Relaxed crystal structures

Ca2SiO4 (P21/c), relaxed in r2SCAN+rVV10:
{"group": "P2_1/c", "cell": {"a": 5.481, "b": 6.718, "c": 10.338, "beta": 116.95}, "sites": [["Ca", "4e", 0.0166, 0.002, 0.2989], ["Ca", "4e", 0.295, 0.6551, 0.5689], ["Si", "4e", 0.3496, 0.2182, 0.5818], ["O", "4e", 0.1499, 0.1673, 0.138], ["O", "4e", 0.2737, 0.1707, 0.9263], ["O", "4e", 0.276, 0.5147, 0.0593], ["O", "4e", 0.3276, 0.7494, 0.307]]}

BaLu2O4 (Pnma), relaxed in r2SCAN+rVV10:
{"group": "Pnma", "cell": {"a": 10.255, "b": 3.369, "c": 11.883}, "sites": [["Ba", "4c", 0.2466, 0.25, 0.1501], ["Lu", "4c", 0.073, 0.25, 0.3898], ["Lu", "4c", 0.078, 0.25, 0.8919], ["O", "4c", 0.0699, 0.25, 0.5741], ["O", "4c", 0.2903, 0.25, 0.8455], ["O", "4c", 0.386, 0.25, 0.5177], ["O", "4c", 0.4809, 0.25, 0.2824]]}
